Relaxed structures: Fm-3m Ar(100) on I-42m Cu2HgGeS4(001)

9 cells of Ar(100) on 4 of Cu2HgGeS4(001), with [01-1] along [100]; the film is strained by +0.0% and +0.0% in the plane and +0.2% along its normal. The learned potential PET-MAD placed the film on the substrate, for up to three pairs of terminations. DFT then relaxed up to 6 Å on each side of the interface, with the rest of the substrate held and the rest of the film rigid, and the same atoms of each slab alone.

The interface (Ar63Cu40Ge20Hg20S80), relaxed in r2SCAN+rVV10:
223
Lattice="10.9823 0 0 0 10.9823 0 0 0 57.6" pbc="T T F"
Cu 0.001 2.759 6.889
Cu 5.492 2.759 6.889
Cu 0.001 8.25 6.889
Cu 5.492 8.25 6.889
S 3.838 1.435 7.02
S 9.33 1.435 7.02
S 1.667 4.066 7.019
S 7.158 4.066 7.019
S 3.838 6.927 7.02
S 9.33 6.927 7.02
S 1.667 9.557 7.019
S 7.158 9.557 7.019
Hg 5.489 0 8.355
Hg 10.98 0 8.355
Hg 5.489 5.491 8.355
Hg 10.98 5.491 8.355
Ge 2.746 2.746 8.484
Ge 8.237 2.746 8.484
Ge 2.746 8.237 8.484
Ge 8.237 8.237 8.484
S 1.494 1.497 9.877
S 6.985 1.497 9.877
S 4.003 3.991 9.877
S 9.495 3.991 9.877
S 1.494 6.988 9.877
S 6.985 6.988 9.877
S 4.003 9.482 9.877
S 9.495 9.482 9.877
Cu 0.002 2.743 11.063
Cu 5.493 2.743 11.063
Cu 2.748 5.487 11.052
Cu 8.239 5.487 11.052
Cu 0.002 8.234 11.063
Cu 5.493 8.234 11.063
Cu 2.748 10.978 11.052
Cu 8.239 10.978 11.052
S 4.255 1.236 12.253
S 9.747 1.236 12.253
S 1.236 4.255 12.253
S 6.727 4.255 12.253
S 4.255 6.727 12.253
S 9.747 6.727 12.253
S 1.236 9.747 12.253
S 6.727 9.747 12.253
Ge 0 0 13.668
Ge 5.491 0 13.668
Hg 2.746 2.746 13.668
Hg 8.237 2.746 13.668
Ge 0 5.491 13.668
Ge 5.491 5.491 13.668
Hg 2.746 8.237 13.668
Hg 8.237 8.237 13.668
S 1.236 1.236 15.082
S 6.727 1.236 15.082
S 4.255 4.255 15.082
S 9.747 4.255 15.082
S 1.236 6.727 15.082
S 6.727 6.727 15.082
S 4.255 9.747 15.082
S 9.747 9.747 15.082
Cu 2.746 0 16.277
Cu 8.237 0 16.277
Cu 0 2.746 16.277
Cu 5.491 2.746 16.277
Cu 2.746 5.491 16.277
Cu 8.237 5.491 16.277
Cu 0 8.237 16.277
Cu 5.491 8.237 16.277
S 3.981 1.51 17.473
S 9.472 1.51 17.473
S 1.51 3.981 17.473
S 7.001 3.981 17.473
S 3.981 7.001 17.473
S 9.472 7.001 17.473
S 1.51 9.472 17.473
S 7.001 9.472 17.473
Hg 0 0 18.887
Hg 5.491 0 18.887
Ge 2.746 2.746 18.887
Ge 8.237 2.746 18.887
Hg 0 5.491 18.887
Hg 5.491 5.491 18.887
Ge 2.746 8.237 18.887
Ge 8.237 8.237 18.887
S 1.51 1.51 20.302
S 7.001 1.51 20.302
S 3.981 3.981 20.302
S 9.472 3.981 20.302
S 1.51 7.001 20.302
S 7.001 7.001 20.302
S 3.981 9.472 20.302
S 9.472 9.472 20.302
Cu 2.746 0 21.497
Cu 8.237 0 21.497
Cu 0 2.746 21.497
Cu 5.491 2.746 21.497
Cu 2.746 5.491 21.497
Cu 8.237 5.491 21.497
Cu 0 8.237 21.497
Cu 5.491 8.237 21.497
S 4.255 1.236 22.693
S 9.747 1.236 22.693
S 1.236 4.255 22.693
S 6.727 4.255 22.693
S 4.255 6.727 22.693
S 9.747 6.727 22.693
S 1.236 9.747 22.693
S 6.727 9.747 22.693
Ge 0 0 24.107
Ge 5.491 0 24.107
Hg 2.746 2.746 24.107
Hg 8.237 2.746 24.107
Ge 0 5.491 24.107
Ge 5.491 5.491 24.107
Hg 2.746 8.237 24.107
Hg 8.237 8.237 24.107
S 1.236 1.236 25.522
S 6.727 1.236 25.522
S 4.255 4.255 25.522
S 9.747 4.255 25.522
S 1.236 6.727 25.522
S 6.727 6.727 25.522
S 4.255 9.747 25.522
S 9.747 9.747 25.522
Cu 5.492 2.746 26.721
Cu 10.979 2.742 26.721
Cu 2.75 5.496 26.721
Cu 8.239 5.494 26.722
Cu 0 8.237 26.724
Cu 5.494 8.24 26.725
Cu 2.744 10.98 26.722
Cu 8.232 10.976 26.724
S 3.999 1.496 27.912
S 9.484 1.497 27.915
S 1.497 3.99 27.906
S 6.983 3.998 27.915
S 3.995 6.996 27.921
S 9.485 6.994 27.923
S 1.496 9.481 27.922
S 6.983 9.485 27.931
Ge 2.747 2.745 29.301
Ge 8.233 2.749 29.306
Ge 2.745 8.239 29.322
Ge 8.236 8.236 29.326
Hg 5.485 0.003 29.441
Hg 0.007 5.492 29.411
Hg 5.494 5.496 29.427
Hg 10.975 10.981 29.426
S 1.662 1.433 30.767
S 7.149 1.445 30.789
S 3.824 4.064 30.774
S 9.329 4.064 30.765
S 1.655 6.918 30.785
S 7.148 6.921 30.802
S 3.829 9.55 30.803
S 9.324 9.552 30.8
Cu 0 2.743 30.913
Cu 5.487 2.755 30.929
Cu 0 8.236 30.942
Cu 5.489 8.237 30.946
Ar 0.981 4.48 33.693
Ar 4.266 1 33.757
Ar 0.498 0.243 33.93
Ar 4.82 4.936 34.129
Ar 7.902 0.08 34.156
Ar 8.235 3.797 34.249
Ar 9.119 7.394 34.164
Ar 1.875 7.952 34.424
Ar 5.461 8.419 34.467
Ar 2.61 2.826 36.597
Ar 10.066 2.051 36.832
Ar 6.199 2.278 36.811
Ar 10.808 5.727 37
Ar 3.376 10.181 36.961
Ar 7.096 5.96 37.062
Ar 10.71 9.431 37.054
Ar 3.465 6.289 37.175
Ar 7.084 9.699 37.305
Ar 1.537 0.541 39.768
Ar 5.198 0.541 39.768
Ar 8.858 0.541 39.768
Ar 1.537 4.202 39.768
Ar 5.198 4.202 39.768
Ar 8.858 4.202 39.768
Ar 1.537 7.863 39.768
Ar 5.198 7.863 39.768
Ar 8.858 7.863 39.768
Ar 3.367 2.372 42.36
Ar 7.028 2.372 42.36
Ar 10.689 2.372 42.36
Ar 3.367 6.032 42.36
Ar 7.028 6.032 42.36
Ar 10.689 6.032 42.36
Ar 3.367 9.693 42.36
Ar 7.028 9.693 42.36
Ar 10.689 9.693 42.36
Ar 1.537 0.541 44.953
Ar 5.198 0.541 44.953
Ar 8.858 0.541 44.953
Ar 1.537 4.202 44.953
Ar 5.198 4.202 44.953
Ar 8.858 4.202 44.953
Ar 1.537 7.863 44.953
Ar 5.198 7.863 44.953
Ar 8.858 7.863 44.953
Ar 3.351 2.364 47.74
Ar 7.011 2.364 47.74
Ar 10.672 2.364 47.74
Ar 3.351 6.025 47.74
Ar 7.011 6.025 47.74
Ar 10.672 6.025 47.74
Ar 3.351 9.686 47.74
Ar 7.011 9.686 47.74
Ar 10.672 9.686 47.74
Ar 1.482 0.535 50.473
Ar 5.142 0.535 50.473
Ar 8.803 0.535 50.473
Ar 1.482 4.196 50.473
Ar 5.142 4.196 50.473
Ar 8.803 4.196 50.473
Ar 1.482 7.857 50.473
Ar 5.142 7.857 50.473
Ar 8.803 7.857 50.473

The strained slab of Fm-3m Ar(100) alone (Ar63), relaxed in r2SCAN+rVV10:
63
Lattice="10.9823 0 0 0 10.9823 0 0 0 30.24" pbc="T T F"
Ar 1.536 0.579 7.041
Ar 5.2 0.578 7.037
Ar 8.859 0.581 7.04
Ar 1.538 4.242 7.045
Ar 5.208 4.238 7.042
Ar 8.866 4.242 7.042
Ar 1.541 7.904 7.039
Ar 5.206 7.9 7.042
Ar 8.863 7.901 7.04
Ar 3.41 2.409 9.774
Ar 7.071 2.409 9.774
Ar 10.735 2.407 9.77
Ar 3.415 6.071 9.772
Ar 7.074 6.07 9.778
Ar 10.737 6.075 9.781
Ar 3.415 9.727 9.773
Ar 7.067 9.729 9.773
Ar 10.732 9.733 9.776
Ar 1.621 0.591 12.498
Ar 5.282 0.591 12.498
Ar 8.942 0.591 12.498
Ar 1.621 4.252 12.498
Ar 5.282 4.252 12.498
Ar 8.942 4.252 12.498
Ar 1.621 7.912 12.498
Ar 5.282 7.912 12.498
Ar 8.942 7.912 12.498
Ar 3.451 2.421 15.091
Ar 7.112 2.421 15.091
Ar 10.773 2.421 15.091
Ar 3.451 6.082 15.091
Ar 7.112 6.082 15.091
Ar 10.773 6.082 15.091
Ar 3.451 9.743 15.091
Ar 7.112 9.743 15.091
Ar 10.773 9.743 15.091
Ar 1.621 0.591 17.684
Ar 5.282 0.591 17.684
Ar 8.942 0.591 17.684
Ar 1.621 4.252 17.684
Ar 5.282 4.252 17.684
Ar 8.942 4.252 17.684
Ar 1.621 7.912 17.684
Ar 5.282 7.912 17.684
Ar 8.942 7.912 17.684
Ar 3.434 2.414 20.47
Ar 7.095 2.414 20.47
Ar 10.756 2.414 20.47
Ar 3.434 6.074 20.47
Ar 7.095 6.074 20.47
Ar 10.756 6.074 20.47
Ar 3.434 9.735 20.47
Ar 7.095 9.735 20.47
Ar 10.756 9.735 20.47
Ar 1.565 0.585 23.203
Ar 5.226 0.585 23.203
Ar 8.887 0.585 23.203
Ar 1.565 4.245 23.203
Ar 5.226 4.245 23.203
Ar 8.887 4.245 23.203
Ar 1.565 7.906 23.203
Ar 5.226 7.906 23.203
Ar 8.887 7.906 23.203
